Relaxed surfaces of Bi8S3 (R-3m)

Miller indices refer to the conventional cell with roughly a = 4.3 Å, c = 64.3 Å. A slab's termination, or an adsorbate's site, needn't be the most stable one. Unless it was free, the lattice is the bulk crystal's, which may come from another functional.

A (0 1 -1 11) slab with O added as an adsorbate (48 Bi, 1 O and 18 S atoms), relaxed in RPBE with the first 38 atoms held:
67
Lattice="8.6083 0 0 2.1521 25.3586 0 0 0 21.6523" pbc="T T F"
Bi 4.304 16.4 6.11
Bi 8.608 16.4 6.11
Bi 4.304 11.457 6.414
Bi 8.608 11.457 6.414
Bi 2.152 18.487 6.356
Bi 6.456 18.487 6.356
Bi 4.304 21.475 6.368
Bi 8.608 21.475 6.368
Bi 2.152 0.983 6.543
Bi 6.456 0.983 6.543
S 2.152 13.148 6.476
S 6.456 13.148 6.476
Bi 4.304 7.185 6.645
Bi 8.608 7.185 6.645
Bi 2.152 23.55 6.645
Bi 6.456 23.55 6.645
S 2.152 5.476 6.738
S 6.456 5.476 6.738
S 2.152 9.273 6.691
S 6.456 9.273 6.691
Bi 4.304 3.013 6.952
Bi 8.608 3.013 6.952
S 4.304 11.175 9.12
S 8.608 11.175 9.12
Bi 4.304 15.979 9.244
Bi 8.608 15.979 9.244
Bi 2.152 13.833 9.346
Bi 6.456 13.833 9.346
Bi 2.152 9.376 9.444
Bi 6.456 9.376 9.444
Bi 4.304 21.031 9.526
Bi 8.608 21.031 9.526
S 4.304 7.278 9.576
S 8.608 7.278 9.576
Bi 2.152 18.883 9.627
Bi 6.456 18.883 9.627
Bi 2.152 5.179 9.709
Bi 6.456 5.179 9.709
Bi 2.157 0.741 9.714
Bi 6.482 0.734 9.703
S 4.316 3.329 9.817
Bi 2.171 23.905 9.827
Bi 6.468 23.924 9.832
S 8.623 3.355 9.872
Bi 4.339 11.536 12.241
Bi 8.599 11.518 12.33
S 6.332 5.263 12.45
S 2.112 9.042 12.443
S 2.457 5.304 12.478
Bi 4.3 7.336 12.536
Bi 8.666 7.368 12.537
S 6.752 9.195 12.453
Bi 6.429 13.643 12.53
Bi 8.643 16.363 12.518
Bi 4.346 16.488 12.558
S 2.117 1.411 12.661
S 6.58 1.364 12.675
Bi 8.614 2.987 12.706
Bi 4.36 3.099 12.671
Bi 2.132 18.498 12.792
Bi 6.54 18.495 12.797
Bi 4.316 21.444 12.819
Bi 8.621 21.481 12.806
Bi 2.358 13.706 12.879
Bi 2.182 23.549 12.986
Bi 6.451 23.553 12.986
O 9.635 12.384 13.98

A (0 1 -1 11) slab with CO added as an adsorbate (48 Bi, 1 C, 1 O and 18 S atoms), relaxed in RPBE with the first 38 atoms held:
68
Lattice="8.6083 0 0 2.1521 25.3586 0 0 0 21.6523" pbc="T T F"
Bi 4.304 16.4 6.11
Bi 8.608 16.4 6.11
Bi 4.304 11.457 6.414
Bi 8.608 11.457 6.414
Bi 2.152 18.487 6.356
Bi 6.456 18.487 6.356
Bi 4.304 21.475 6.368
Bi 8.608 21.475 6.368
Bi 2.152 0.983 6.543
Bi 6.456 0.983 6.543
S 2.152 13.148 6.476
S 6.456 13.148 6.476
Bi 4.304 7.185 6.645
Bi 8.608 7.185 6.645
Bi 2.152 23.55 6.645
Bi 6.456 23.55 6.645
S 2.152 5.476 6.738
S 6.456 5.476 6.738
S 2.152 9.273 6.691
S 6.456 9.273 6.691
Bi 4.304 3.013 6.952
Bi 8.608 3.013 6.952
S 4.304 11.175 9.12
S 8.608 11.175 9.12
Bi 4.304 15.979 9.244
Bi 8.608 15.979 9.244
Bi 2.152 13.833 9.346
Bi 6.456 13.833 9.346
Bi 2.152 9.376 9.444
Bi 6.456 9.376 9.444
Bi 4.304 21.031 9.526
Bi 8.608 21.031 9.526
S 4.304 7.278 9.576
S 8.608 7.278 9.576
Bi 2.152 18.883 9.627
Bi 6.456 18.883 9.627
Bi 2.152 5.179 9.709
Bi 6.456 5.179 9.709
Bi 2.153 0.724 9.714
Bi 6.455 0.724 9.714
S 4.305 3.336 9.84
S 8.61 3.332 9.83
Bi 2.153 23.905 9.831
Bi 6.457 23.902 9.83
Bi 4.299 11.539 12.227
Bi 8.604 11.529 12.234
S 2.115 5.253 12.433
S 6.486 5.253 12.43
S 2.166 9.062 12.42
S 6.434 9.063 12.42
Bi 4.302 7.36 12.518
Bi 8.606 7.362 12.516
Bi 4.306 16.385 12.542
Bi 8.61 16.388 12.542
S 2.163 1.391 12.637
S 6.441 1.388 12.634
Bi 8.609 3.057 12.649
Bi 2.143 13.576 12.577
Bi 6.455 13.576 12.577
Bi 4.309 3.04 12.652
Bi 2.155 18.464 12.778
Bi 6.457 18.464 12.778
Bi 4.306 21.452 12.817
Bi 8.61 21.452 12.817
Bi 2.154 23.542 12.986
Bi 6.458 23.542 12.986
C 3.857 4.024 16.678
O 3.096 4.123 17.52

A (0 1 -1 11) slab with H added as an adsorbate (48 Bi, 1 H and 18 S atoms), relaxed in RPBE with the first 38 atoms held:
67
Lattice="8.6083 0 0 2.1521 25.3586 0 0 0 21.6523" pbc="T T F"
Bi 4.304 16.4 6.11
Bi 8.608 16.4 6.11
Bi 4.304 11.457 6.414
Bi 8.608 11.457 6.414
Bi 2.152 18.487 6.356
Bi 6.456 18.487 6.356
Bi 4.304 21.475 6.368
Bi 8.608 21.475 6.368
Bi 2.152 0.983 6.543
Bi 6.456 0.983 6.543
S 2.152 13.148 6.476
S 6.456 13.148 6.476
Bi 4.304 7.185 6.645
Bi 8.608 7.185 6.645
Bi 2.152 23.55 6.645
Bi 6.456 23.55 6.645
S 2.152 5.476 6.738
S 6.456 5.476 6.738
S 2.152 9.273 6.691
S 6.456 9.273 6.691
Bi 4.304 3.013 6.952
Bi 8.608 3.013 6.952
S 4.304 11.175 9.12
S 8.608 11.175 9.12
Bi 4.304 15.979 9.244
Bi 8.608 15.979 9.244
Bi 2.152 13.833 9.346
Bi 6.456 13.833 9.346
Bi 2.152 9.376 9.444
Bi 6.456 9.376 9.444
Bi 4.304 21.031 9.526
Bi 8.608 21.031 9.526
S 4.304 7.278 9.576
S 8.608 7.278 9.576
Bi 2.152 18.883 9.627
Bi 6.456 18.883 9.627
Bi 2.152 5.179 9.709
Bi 6.456 5.179 9.709
Bi 2.152 0.717 9.624
Bi 6.456 0.749 9.688
S 4.314 3.343 9.744
S 8.6 3.342 9.742
Bi 2.144 23.921 9.807
Bi 6.464 23.921 9.807
Bi 4.303 11.503 12.222
Bi 8.601 11.503 12.224
S 2.145 5.255 12.43
S 6.454 9.015 12.411
S 6.46 5.113 12.496
Bi 4.269 7.335 12.523
Bi 8.644 7.332 12.522
S 2.152 9.033 12.469
Bi 4.304 16.364 12.534
Bi 8.612 16.362 12.536
Bi 2.149 13.545 12.575
Bi 6.451 13.547 12.576
S 6.454 1.395 12.849
Bi 4.417 3.076 12.774
Bi 8.503 3.074 12.771
Bi 2.153 18.443 12.776
Bi 6.46 18.439 12.776
Bi 4.308 21.435 12.804
Bi 8.609 21.427 12.799
Bi 2.151 23.521 12.965
Bi 6.462 23.523 12.964
S 2.156 1.322 13.475
H 2.159 1.585 14.807

A (0 1 -1 11) slab with H added as an adsorbate (48 Bi, 1 H and 18 S atoms), relaxed in RPBE with the first 38 atoms held:
67
Lattice="8.6083 0 0 2.1521 25.3586 0 0 0 21.6523" pbc="T T F"
Bi 4.304 16.4 6.11
Bi 8.608 16.4 6.11
Bi 4.304 11.457 6.414
Bi 8.608 11.457 6.414
Bi 2.152 18.487 6.356
Bi 6.456 18.487 6.356
Bi 4.304 21.475 6.368
Bi 8.608 21.475 6.368
Bi 2.152 0.983 6.543
Bi 6.456 0.983 6.543
S 2.152 13.148 6.476
S 6.456 13.148 6.476
Bi 4.304 7.185 6.645
Bi 8.608 7.185 6.645
Bi 2.152 23.55 6.645
Bi 6.456 23.55 6.645
S 2.152 5.476 6.738
S 6.456 5.476 6.738
S 2.152 9.273 6.691
S 6.456 9.273 6.691
Bi 4.304 3.013 6.952
Bi 8.608 3.013 6.952
S 4.304 11.175 9.12
S 8.608 11.175 9.12
Bi 4.304 15.979 9.244
Bi 8.608 15.979 9.244
Bi 2.152 13.833 9.346
Bi 6.456 13.833 9.346
Bi 2.152 9.376 9.444
Bi 6.456 9.376 9.444
Bi 4.304 21.031 9.526
Bi 8.608 21.031 9.526
S 4.304 7.278 9.576
S 8.608 7.278 9.576
Bi 2.152 18.883 9.627
Bi 6.456 18.883 9.627
Bi 2.152 5.179 9.709
Bi 6.456 5.179 9.709
Bi 2.148 0.73 9.716
Bi 6.461 0.728 9.716
S 4.306 3.329 9.829
S 8.609 3.34 9.845
Bi 2.155 23.903 9.827
Bi 6.456 23.913 9.83
Bi 8.605 11.651 12.198
S 2.249 5.261 12.431
S 6.353 5.261 12.433
S 2.091 9.081 12.408
S 6.51 9.08 12.409
Bi 4.302 7.384 12.508
Bi 8.606 7.379 12.51
Bi 4.307 16.449 12.536
S 2.108 1.394 12.633
S 6.492 1.393 12.633
Bi 4.304 3.088 12.643
Bi 2.14 13.675 12.562
Bi 6.462 13.675 12.562
Bi 8.611 16.433 12.568
Bi 8.607 3.026 12.659
Bi 4.302 11.538 12.839
Bi 2.151 18.517 12.782
Bi 6.462 18.517 12.781
Bi 4.306 21.477 12.816
Bi 8.61 21.48 12.82
Bi 2.155 23.57 12.981
Bi 6.457 23.57 12.982
H 4.301 11.693 14.671

A (0 1 -1 11) slab with C added as an adsorbate (48 Bi, 1 C and 18 S atoms), relaxed in RPBE with the first 38 atoms held:
67
Lattice="8.6083 0 0 2.1521 25.3586 0 0 0 21.6523" pbc="T T F"
Bi 4.304 16.4 6.11
Bi 8.608 16.4 6.11
Bi 4.304 11.457 6.414
Bi 8.608 11.457 6.414
Bi 2.152 18.487 6.356
Bi 6.456 18.487 6.356
Bi 4.304 21.475 6.368
Bi 8.608 21.475 6.368
Bi 2.152 0.983 6.543
Bi 6.456 0.983 6.543
S 2.152 13.148 6.476
S 6.456 13.148 6.476
Bi 4.304 7.185 6.645
Bi 8.608 7.185 6.645
Bi 2.152 23.55 6.645
Bi 6.456 23.55 6.645
S 2.152 5.476 6.738
S 6.456 5.476 6.738
S 2.152 9.273 6.691
S 6.456 9.273 6.691
Bi 4.304 3.013 6.952
Bi 8.608 3.013 6.952
S 4.304 11.175 9.12
S 8.608 11.175 9.12
Bi 4.304 15.979 9.244
Bi 8.608 15.979 9.244
Bi 2.152 13.833 9.346
Bi 6.456 13.833 9.346
Bi 2.152 9.376 9.444
Bi 6.456 9.376 9.444
Bi 4.304 21.031 9.526
Bi 8.608 21.031 9.526
S 4.304 7.278 9.576
S 8.608 7.278 9.576
Bi 2.152 18.883 9.627
Bi 6.456 18.883 9.627
Bi 2.152 5.179 9.709
Bi 6.456 5.179 9.709
Bi 2.185 0.725 9.743
Bi 6.449 0.73 9.769
S 8.628 3.321 9.837
Bi 6.47 23.88 9.847
S 4.316 3.357 9.855
Bi 2.16 23.918 9.857
Bi 4.011 11.151 12.196
Bi 8.652 11.253 12.184
S 2.027 5.264 12.432
S 6.752 5.294 12.434
Bi 4.303 16.226 12.485
Bi 8.5 16.212 12.495
S 2.313 1.396 12.614
S 6.394 1.437 12.594
Bi 8.715 3.219 12.633
Bi 6.353 13.203 12.639
Bi 2.075 13.447 12.551
Bi 4.329 3.041 12.666
Bi 8.542 7.372 12.682
S 6.372 8.991 12.706
Bi 2.093 18.259 12.77
Bi 6.408 18.352 12.782
Bi 4.291 21.355 12.797
Bi 8.607 21.357 12.792
Bi 6.446 23.441 12.997
Bi 2.143 23.451 12.999
C 3.132 9.556 13.735
Bi 4.423 7.803 13.93
S 1.512 9.579 14.235

A (0 1 -1 11) slab with C added as an adsorbate (48 Bi, 1 C and 18 S atoms), relaxed in RPBE with the first 38 atoms held:
67
Lattice="8.6083 0 0 2.1521 25.3586 0 0 0 21.6523" pbc="T T F"
Bi 4.304 16.4 6.11
Bi 8.608 16.4 6.11
Bi 4.304 11.457 6.414
Bi 8.608 11.457 6.414
Bi 2.152 18.487 6.356
Bi 6.456 18.487 6.356
Bi 4.304 21.475 6.368
Bi 8.608 21.475 6.368
Bi 2.152 0.983 6.543
Bi 6.456 0.983 6.543
S 2.152 13.148 6.476
S 6.456 13.148 6.476
Bi 4.304 7.185 6.645
Bi 8.608 7.185 6.645
Bi 2.152 23.55 6.645
Bi 6.456 23.55 6.645
S 2.152 5.476 6.738
S 6.456 5.476 6.738
S 2.152 9.273 6.691
S 6.456 9.273 6.691
Bi 4.304 3.013 6.952
Bi 8.608 3.013 6.952
S 4.304 11.175 9.12
S 8.608 11.175 9.12
Bi 4.304 15.979 9.244
Bi 8.608 15.979 9.244
Bi 2.152 13.833 9.346
Bi 6.456 13.833 9.346
Bi 2.152 9.376 9.444
Bi 6.456 9.376 9.444
Bi 4.304 21.031 9.526
Bi 8.608 21.031 9.526
S 4.304 7.278 9.576
S 8.608 7.278 9.576
Bi 2.152 18.883 9.627
Bi 6.456 18.883 9.627
Bi 2.152 5.179 9.709
Bi 6.456 5.179 9.709
Bi 2.178 0.743 9.736
Bi 6.452 0.73 9.742
S 8.614 3.326 9.832
Bi 2.165 23.924 9.848
Bi 6.463 23.891 9.843
S 4.312 3.358 9.872
S 2.041 5.284 12.425
S 6.726 5.37 12.431
S 6.345 9.077 12.386
Bi 2.071 13.793 12.446
Bi 8.523 7.451 12.534
Bi 4.099 7.595 12.507
Bi 3.949 11.432 12.452
Bi 4.413 16.298 12.506
Bi 8.487 16.345 12.51
S 2.254 1.423 12.629
S 6.396 1.482 12.619
Bi 8.587 3.176 12.644
Bi 8.923 11.34 12.614
Bi 4.249 3.083 12.684
Bi 6.447 13.357 12.693
Bi 2.153 18.311 12.77
Bi 6.425 18.513 12.796
Bi 4.282 21.405 12.803
Bi 8.635 21.396 12.792
Bi 2.147 23.515 12.995
Bi 6.459 23.47 12.993
C 2.207 10.581 13.853
S 2.253 8.958 14.237

A (0 1 -1 11) slab (48 Bi and 18 S atoms), relaxed in RPBE with the first 38 atoms held:
66
Lattice="8.6083 0 0 2.1521 25.3586 0 0 0 21.6523" pbc="T T F"
Bi 4.304 16.4 6.11
Bi 8.608 16.4 6.11
Bi 4.304 11.457 6.414
Bi 8.608 11.457 6.414
Bi 2.152 18.487 6.356
Bi 6.456 18.487 6.356
Bi 4.304 21.475 6.368
Bi 8.608 21.475 6.368
Bi 2.152 0.983 6.543
Bi 6.456 0.983 6.543
S 2.152 13.148 6.476
S 6.456 13.148 6.476
Bi 4.304 7.185 6.645
Bi 8.608 7.185 6.645
Bi 2.152 23.55 6.645
Bi 6.456 23.55 6.645
S 2.152 5.476 6.738
S 6.456 5.476 6.738
S 2.152 9.273 6.691
S 6.456 9.273 6.691
Bi 4.304 3.013 6.952
Bi 8.608 3.013 6.952
S 4.304 11.175 9.12
S 8.608 11.175 9.12
Bi 4.304 15.979 9.244
Bi 8.608 15.979 9.244
Bi 2.152 13.833 9.346
Bi 6.456 13.833 9.346
Bi 2.152 9.376 9.444
Bi 6.456 9.376 9.444
Bi 4.304 21.031 9.526
Bi 8.608 21.031 9.526
S 4.304 7.278 9.576
S 8.608 7.278 9.576
Bi 2.152 18.883 9.627
Bi 6.456 18.883 9.627
Bi 2.152 5.179 9.709
Bi 6.456 5.179 9.709
Bi 2.169 0.731 9.757
Bi 6.438 0.73 9.783
S 8.612 3.32 9.829
S 4.315 3.352 9.847
Bi 6.456 23.884 9.844
Bi 2.149 23.919 9.858
Bi 4.325 11.646 12.132
Bi 8.782 11.313 12.238
S 6.377 9.116 12.252
S 1.996 5.236 12.402
S 6.662 5.265 12.417
Bi 4.348 16.306 12.529
Bi 8.59 16.378 12.503
S 2.269 1.392 12.591
S 6.347 1.412 12.575
Bi 8.672 3.258 12.612
Bi 6.696 13.509 12.646
Bi 2.135 13.619 12.587
Bi 4.29 3.053 12.652
Bi 8.37 7.501 12.652
Bi 3.13 8.847 12.837
Bi 2.213 18.398 12.785
Bi 6.44 18.452 12.791
Bi 4.301 21.412 12.799
Bi 8.605 21.406 12.798
Bi 2.147 23.498 13.002
Bi 6.459 23.502 12.993
S 1.019 9.584 14.218
